Relaxed surfaces of AgIn3P2Te2 (P-4m2)

Miller indices refer to the conventional cell with roughly a = 4.4 Å, c = 12.8 Å. A slab's termination, or an adsorbate's site, needn't be the most stable one. Unless it was free, the lattice is the bulk crystal's, which may come from another functional.

A (001) slab (4 Ag, 12 In, 8 P and 8 Te atoms), relaxed in r2SCAN+rVV10 with the first 18 atoms held:
32
Lattice="6.0133 0 0 0 6.0133 0 0 0 39.428" pbc="T T F"
In 0 0 13.457
In 3.007 3.007 13.457
P 4.51 1.503 14.861
P 1.503 4.51 14.861
In 3.007 0 16.264
In 0 3.007 16.264
Te 1.503 1.503 18.007
Te 4.51 4.51 18.007
Ag 0 0 19.714
Ag 3.007 3.007 19.714
Te 4.51 1.503 21.421
Te 1.503 4.51 21.421
In 3.007 0 23.164
In 0 3.007 23.164
P 1.503 1.503 24.567
P 4.51 4.51 24.567
In 0 0 25.971
In 3.007 3.007 25.971
Ag 0 0 8.479
Te 4.222 1.791 8.774
Te 1.791 4.222 8.774
In 3.007 0 10.571
In 0 3.007 10.571
P 1.489 1.489 12.019
P 4.524 4.524 12.019
P 4.496 1.518 27.409
P 1.518 4.496 27.409
In 3.007 0 28.857
In 0 3.007 28.857
Te 1.215 1.215 30.654
Te 4.798 4.798 30.654
Ag 3.007 3.007 30.949
